Relaxed structures: Fm-3m KCl(100) on Fdd2 PtF4(010)

6 cells of KCl(100) on 5 of PtF4(010), with [01-1] along [100]; the film is strained by +4.7% and +4.5% in the plane and −1.1% along its normal. The learned potential PET-MAD placed the film on the substrate, for up to three pairs of terminations. DFT then relaxed up to 6 Å on each side of the interface, with the rest of the substrate held and the rest of the film rigid, and the same atoms of each slab alone.

The interface (36 Cl, 160 F, 36 K and 40 Pt atoms), relaxed in r2SCAN+rVV10:
272
Lattice="7.9224 4.7468 0 -11.0715 9.4936 0 0 0 51.2" pbc="T T F"
F -3.838 4.849 6.805
F 1.545 4.849 6.805
F 6.928 4.849 6.805
F -6.682 9.596 6.805
F -1.299 9.596 6.805
F -1.267 4.852 7.496
F 4.116 4.852 7.496
F -9.495 9.598 7.496
F -4.112 9.598 7.496
F 1.272 9.598 7.496
Pt -0.038 0.374 8.393
Pt -2.882 5.121 8.393
Pt 2.501 5.121 8.393
Pt -5.726 9.867 8.393
Pt -0.343 9.867 8.393
F -3.114 3.351 8.938
F 2.269 3.351 8.938
F -5.958 8.098 8.938
F -0.575 8.098 8.938
F -3.419 12.844 8.938
F -4.646 5.592 9.28
F 0.737 5.592 9.28
F 6.12 5.592 9.28
F -7.49 10.339 9.28
F -2.107 10.339 9.28
F -0.473 3.162 9.928
F 4.91 3.162 9.928
F -8.701 7.909 9.928
F -3.317 7.909 9.928
F 2.066 7.909 9.928
F 0.95 0.809 10.088
F -1.894 5.556 10.088
F 3.49 5.556 10.088
F -4.738 10.303 10.088
F 0.645 10.303 10.088
Pt -5.56 4.8 10.826
Pt -0.177 4.8 10.826
Pt 5.206 4.8 10.826
Pt -8.404 9.546 10.826
Pt -3.021 9.546 10.826
F -3.929 4.2 11.552
F 1.454 4.2 11.552
F 6.837 4.2 11.552
F -6.773 8.947 11.552
F -1.39 8.947 11.552
F 2.901 1.873 11.688
F -5.326 6.619 11.688
F 0.057 6.619 11.688
F 5.44 6.619 11.688
F -2.787 11.366 11.688
F -1.199 4.224 12.407
F 4.185 4.224 12.407
F -9.426 8.971 12.407
F -4.043 8.971 12.407
F 1.341 8.971 12.407
F 0.171 1.864 12.454
F -2.673 6.611 12.454
F 2.71 6.611 12.454
F -5.517 11.357 12.454
F -0.134 11.357 12.454
Pt -1.437 2.399 13.263
Pt 3.946 2.399 13.263
Pt -4.281 7.145 13.263
Pt 1.102 7.145 13.263
Pt -1.742 11.892 13.263
F -3.173 3.076 14.076
F 2.211 3.076 14.076
F -4.603 5.466 14.066
F 0.781 5.466 14.066
F 6.164 5.466 14.066
F -6.017 7.823 14.076
F -0.633 7.823 14.076
F -7.447 10.213 14.066
F -2.063 10.213 14.066
F -3.478 12.569 14.076
F -0.481 3.076 14.849
F 4.902 3.076 14.849
F -8.708 7.823 14.849
F -3.325 7.823 14.849
F 2.058 7.823 14.849
F 0.933 0.72 14.859
F -1.911 5.466 14.859
F 3.472 5.466 14.859
F -4.755 10.213 14.859
F 0.628 10.213 14.859
Pt 1.254 2.399 15.662
Pt -6.973 7.145 15.662
Pt -1.59 7.145 15.662
Pt 3.794 7.145 15.662
Pt -4.434 11.892 15.662
F 2.886 1.89 16.464
F -3.907 4.248 16.475
F 1.476 4.248 16.475
F 6.859 4.248 16.475
F -5.341 6.637 16.464
F 0.042 6.637 16.464
F 5.426 6.637 16.464
F -6.751 8.995 16.475
F -1.368 8.995 16.475
F -2.802 11.384 16.464
F 0.206 1.875 17.247
F -2.638 6.622 17.247
F 2.746 6.622 17.247
F -5.482 11.368 17.247
F -0.098 11.368 17.247
F -1.227 4.263 17.258
F 4.156 4.263 17.258
F -9.454 9.01 17.258
F -4.071 9.01 17.258
F 1.312 9.01 17.258
Pt -0.015 0.025 18.061
Pt -2.859 4.772 18.061
Pt 2.524 4.772 18.061
Pt -5.703 9.519 18.061
Pt -0.32 9.519 18.061
F -3.18 3.093 18.863
F 2.203 3.093 18.863
F -4.595 5.449 18.874
F 0.789 5.449 18.874
F 6.172 5.449 18.874
F -6.025 7.84 18.863
F -0.641 7.84 18.863
F -7.439 10.196 18.874
F -2.055 10.196 18.874
F -3.485 12.587 18.863
F 0.941 0.702 19.646
F -1.903 5.449 19.646
F 3.48 5.449 19.646
F -4.747 10.196 19.646
F 0.636 10.196 19.646
F -0.489 3.093 19.657
F 4.894 3.093 19.657
F -8.716 7.84 19.657
F -3.333 7.84 19.657
F 2.05 7.84 19.657
Pt -5.551 4.772 20.459
Pt -0.168 4.772 20.459
Pt 5.216 4.772 20.459
Pt -8.395 9.519 20.459
Pt -3.012 9.519 20.459
F 2.944 1.856 21.286
F -3.942 4.247 21.259
F 1.442 4.247 21.262
F 6.819 4.238 21.27
F -5.29 6.599 21.3
F 0.103 6.601 21.291
F 5.476 6.61 21.278
F -6.785 8.999 21.261
F -1.409 8.981 21.27
F -2.756 11.357 21.285
F -1.152 4.196 22.08
F 4.227 4.188 22.075
F -3.997 8.927 22.073
F 1.396 8.943 22.089
F -9.38 8.95 22.088
F 0.161 1.677 22.343
F 2.723 6.45 22.34
F -0.143 11.201 22.317
F -2.677 6.422 22.384
F -5.509 11.183 22.36
Pt -1.479 2.405 22.925
Pt 3.912 2.397 22.936
Pt 1.075 7.145 22.938
Pt -1.784 11.902 22.928
Pt -4.324 7.146 22.95
F -3.274 3.149 23.398
F 2.095 3.086 23.392
F -0.74 7.812 23.438
F -6.134 7.873 23.39
F -3.586 12.591 23.456
F 0.458 5.439 23.74
F 5.832 5.451 23.723
F -2.381 10.187 23.705
F -4.944 5.471 23.813
F -7.787 10.205 23.782
F -0.588 2.973 24.6
F 4.792 2.981 24.616
F -8.816 7.727 24.604
F -3.431 7.721 24.622
F 1.962 7.719 24.617
Pt 1.19 3.981 24.925
Pt -7.04 8.735 24.943
Pt -1.666 8.751 24.939
Pt -4.192 3.986 24.968
Pt 6.543 4.019 24.97
F 2.761 4.954 25.229
F 0.179 0.251 25.33
F -2.622 4.941 25.336
F -5.466 9.701 25.265
F -0.101 9.73 25.262
F 1.781 2.561 26.008
F -6.442 7.292 25.995
F 4.308 7.291 26.031
F -1.123 7.369 26.088
F -4.016 12.146 26.153
F 0.278 4.841 26.33
F -2.608 9.652 26.298
F 5.597 4.873 26.359
F -7.932 9.543 26.395
F -5.078 4.738 26.456
K 2.359 1.567 28.479
K -6.315 7.068 28.625
K 3.943 7.937 28.637
K 6.375 3.892 28.698
K -0.071 5.641 28.712
Cl -0.803 2.38 28.843
Cl 3.143 4.748 28.85
K -2.367 9.486 28.835
Cl -3.183 6.356 28.907
Cl 0.766 8.715 28.91
Cl -5.527 10.256 28.882
Cl -1.569 12.613 28.883
Cl 2.4 1.607 31.84
K -0.758 2.394 31.875
Cl 6.366 3.972 31.88
K 3.196 4.763 31.878
Cl 0.026 5.566 31.887
K -3.144 6.343 31.915
Cl -6.299 7.139 31.873
Cl 3.995 7.928 31.869
K 0.838 8.728 31.916
Cl -2.341 9.517 31.933
K -5.521 10.302 31.899
K -1.53 12.693 31.898
K 2.406 1.605 34.981
Cl -0.76 2.396 34.981
K 6.367 3.979 34.981
Cl 3.201 4.77 34.981
K 0.035 5.561 34.981
Cl -3.13 6.352 34.981
K -6.296 7.143 34.981
K 3.997 7.934 34.981
Cl 0.831 8.725 34.981
K -2.335 9.517 34.981
Cl -5.5 10.308 34.981
Cl -1.539 12.681 34.981
Cl 2.406 1.605 38.065
K -0.76 2.396 38.065
Cl 6.367 3.979 38.065
K 3.201 4.77 38.065
Cl 0.035 5.561 38.065
K -3.13 6.352 38.065
Cl -6.296 7.143 38.065
Cl 3.997 7.934 38.065
K 0.831 8.725 38.065
Cl -2.335 9.517 38.065
K -5.5 10.308 38.065
K -1.539 12.681 38.065
K 2.418 1.613 41.16
Cl -0.767 2.392 41.156
K 6.38 3.986 41.16
Cl 3.194 4.766 41.156
K 0.048 5.568 41.16
Cl -3.137 6.348 41.156
K -6.283 7.151 41.16
K 4.01 7.942 41.16
Cl 0.824 8.721 41.156
K -2.322 9.524 41.16
Cl -5.507 10.304 41.156
Cl -1.546 12.677 41.156
Cl 2.406 1.6 44.248
K -0.758 2.395 44.221
Cl 6.368 3.974 44.248
K 3.203 4.768 44.221
Cl 0.036 5.556 44.248
K -3.128 6.351 44.221
Cl -6.295 7.138 44.248
Cl 3.997 7.929 44.248
K 0.833 8.724 44.221
Cl -2.334 9.512 44.248
K -5.498 10.306 44.221
K -1.537 12.68 44.221

The strained slab of Fm-3m KCl(100) alone (36 Cl and 36 K atoms), relaxed in r2SCAN+rVV10:
72
Lattice="7.9224 4.7468 0 -11.0715 9.4936 0 0 0 28.8" pbc="T T F"
K 2.443 1.632 6.705
Cl -0.697 2.415 6.67
K 6.413 3.994 6.703
Cl 3.251 4.791 6.674
K 0.09 5.591 6.703
Cl -3.084 6.374 6.676
K -6.245 7.166 6.705
K 4.055 7.957 6.703
Cl 0.881 8.748 6.674
K -2.291 9.536 6.703
Cl -5.461 10.326 6.677
Cl -1.499 12.699 6.67
Cl 2.449 1.634 9.766
K -0.709 2.419 9.754
Cl 6.41 4.005 9.763
K 3.256 4.802 9.761
Cl 0.078 5.584 9.765
K -3.085 6.381 9.764
Cl -6.257 7.168 9.768
Cl 4.047 7.953 9.761
K 0.879 8.749 9.76
Cl -2.289 9.541 9.761
K -5.452 10.34 9.762
K -1.492 12.709 9.751
K 2.442 1.637 12.863
Cl -0.724 2.428 12.863
K 6.403 4.01 12.863
Cl 3.238 4.802 12.863
K 0.072 5.593 12.863
Cl -3.094 6.384 12.863
K -6.259 7.175 12.863
K 4.033 7.966 12.863
Cl 0.868 8.757 12.863
K -2.298 9.548 12.863
Cl -5.464 10.34 12.863
Cl -1.502 12.713 12.863
Cl 2.442 1.637 15.948
K -0.724 2.428 15.948
Cl 6.403 4.01 15.948
K 3.238 4.802 15.948
Cl 0.072 5.593 15.948
K -3.094 6.384 15.948
Cl -6.259 7.175 15.948
Cl 4.033 7.966 15.948
K 0.868 8.757 15.948
Cl -2.298 9.548 15.948
K -5.464 10.34 15.948
K -1.502 12.713 15.948
K 2.455 1.645 19.042
Cl -0.73 2.424 19.039
K 6.416 4.018 19.042
Cl 3.231 4.798 19.039
K 0.085 5.6 19.042
Cl -3.1 6.38 19.039
K -6.246 7.183 19.042
K 4.046 7.974 19.042
Cl 0.861 8.753 19.039
K -2.285 9.556 19.042
Cl -5.47 10.335 19.039
Cl -1.509 12.709 19.039
Cl 2.443 1.632 22.13
K -0.721 2.427 22.104
Cl 6.404 4.006 22.13
K 3.24 4.8 22.104
Cl 0.073 5.588 22.13
K -3.091 6.382 22.104
Cl -6.258 7.17 22.13
Cl 4.034 7.961 22.13
K 0.87 8.756 22.104
Cl -2.297 9.543 22.13
K -5.461 10.338 22.104
K -1.5 12.711 22.104
